Relaxed point defects in Ge3Te4 (R-3m)

Each is one defect in a periodic cell, named by the atoms that it adds and removes. Nearby atoms may have rearranged, and its site needn't be the most stable one. Unless it was free, the lattice is the bulk crystal's, which may come from another functional.

One Ge vacancy (Ge20Te28), relaxed in r2SCAN+rVV10:
48
Lattice="10.026 -3.4731 0 -8.0208 -6.9462 0 -2.0052 -1.1577 -13.6935" pbc="T T T"
Te -3.996 -9.276 -11.987
Te 0.003 -9.335 -12.007
Te -6.025 -5.799 -11.983
Te -2.004 -5.779 -11.991
Te 2.006 -5.79 -11.987
Te 6.073 -5.757 -12
Te -0.055 -2.285 -11.996
Ge 0.032 -7.083 -10.117
Ge 4.108 -6.868 -10.121
Ge 1.882 -3.441 -10.121
Ge -4.005 -6.961 -9.958
Ge -7.99 -6.936 -9.969
Ge -1.999 -3.52 -9.963
Ge 5.991 -3.473 -9.965
Te -6.014 -8.135 -8.462
Te -1.974 -8.106 -8.462
Te 2.047 -8.082 -8.518
Te 0.012 -4.694 -8.521
Te -4.028 -4.631 -8.466
Te 3.965 -4.621 -8.521
Te 8.028 -4.648 -8.462
Te -3.965 -6.956 -5.172
Te -8.028 -6.929 -5.231
Te -0.012 -6.883 -5.173
Te 4.028 -6.946 -5.227
Te -2.047 -3.495 -5.175
Te 1.974 -3.471 -5.232
Te 6.014 -3.442 -5.232
Ge -5.991 -8.104 -3.729
Ge 1.999 -8.057 -3.73
Ge 4.005 -4.616 -3.735
Ge 7.99 -4.641 -3.725
Ge -1.882 -8.136 -3.573
Ge -4.108 -4.709 -3.573
Ge -0.032 -4.494 -3.576
Te 0.055 -9.292 -1.698
Te -6.073 -5.82 -1.694
Te -2.006 -5.787 -1.706
Te 2.004 -5.798 -1.702
Te 6.025 -5.778 -1.71
Te 3.996 -2.301 -1.707
Te -0.003 -2.242 -1.687
Ge 0.029 -6.999 0
Ge 3.981 -6.997 0.001
Ge -4.068 -6.943 -0.001
Ge 6.073 -3.476 0.001
Ge -1.975 -3.423 -0.001
Ge 1.976 -3.42 0

One Te vacancy (Ge21Te27), relaxed in r2SCAN+rVV10:
48
Lattice="10.026 -3.4731 0 -8.0208 -6.9462 0 -2.0052 -1.1577 -13.6935" pbc="T T T"
Ge -6.016 -8.106 -13.573
Ge -2.002 -8.083 -13.612
Ge 1.986 -8.114 -13.61
Ge 0.018 -4.645 -13.608
Te -3.995 -9.27 -11.936
Te -0.011 -9.28 -11.94
Te -6.004 -5.774 -11.934
Te -2.017 -5.763 -11.942
Te 2.038 -5.789 -11.938
Te -0.008 -2.321 -11.93
Ge 0.005 -6.942 -10.065
Ge -4.009 -6.959 -9.944
Ge 4.002 -6.961 -9.881
Ge -7.998 -6.944 -9.949
Ge -1.974 -3.476 -9.877
Ge 2.002 -3.458 -9.945
Ge 6.022 -3.453 -9.887
Te -6.007 -8.099 -8.397
Te -1.981 -8.133 -8.439
Te 2.023 -8.077 -8.445
Te -3.991 -4.644 -8.377
Te -0.017 -4.63 -8.437
Te 4.001 -4.629 -8.382
Te 8.042 -4.61 -8.379
Te -4.022 -6.952 -5.272
Te 4 -6.951 -5.273
Te -8.036 -6.939 -5.255
Te -0.009 -6.943 -5.266
Te -1.998 -3.479 -5.253
Te 2.003 -3.48 -5.272
Te 6 -3.489 -5.255
Ge -6.051 -8.097 -3.782
Ge -2.012 -8.134 -3.783
Ge -3.994 -4.621 -3.783
Ge 1.985 -8.088 -3.733
Ge 3.995 -4.654 -3.728
Ge 0.019 -4.632 -3.73
Ge 8.014 -4.633 -3.695
Te 0 -9.219 -1.73
Te 2.003 -5.791 -1.654
Te 5.971 -5.808 -1.733
Te 0.036 -2.341 -1.729
Te -6.047 -5.826 -1.633
Te -2.019 -5.752 -1.636
Te 4.043 -2.321 -1.641
Ge -7.996 -6.937 -0.133
Ge -2.009 -3.506 -0.138
Ge 5.984 -3.45 -0.145
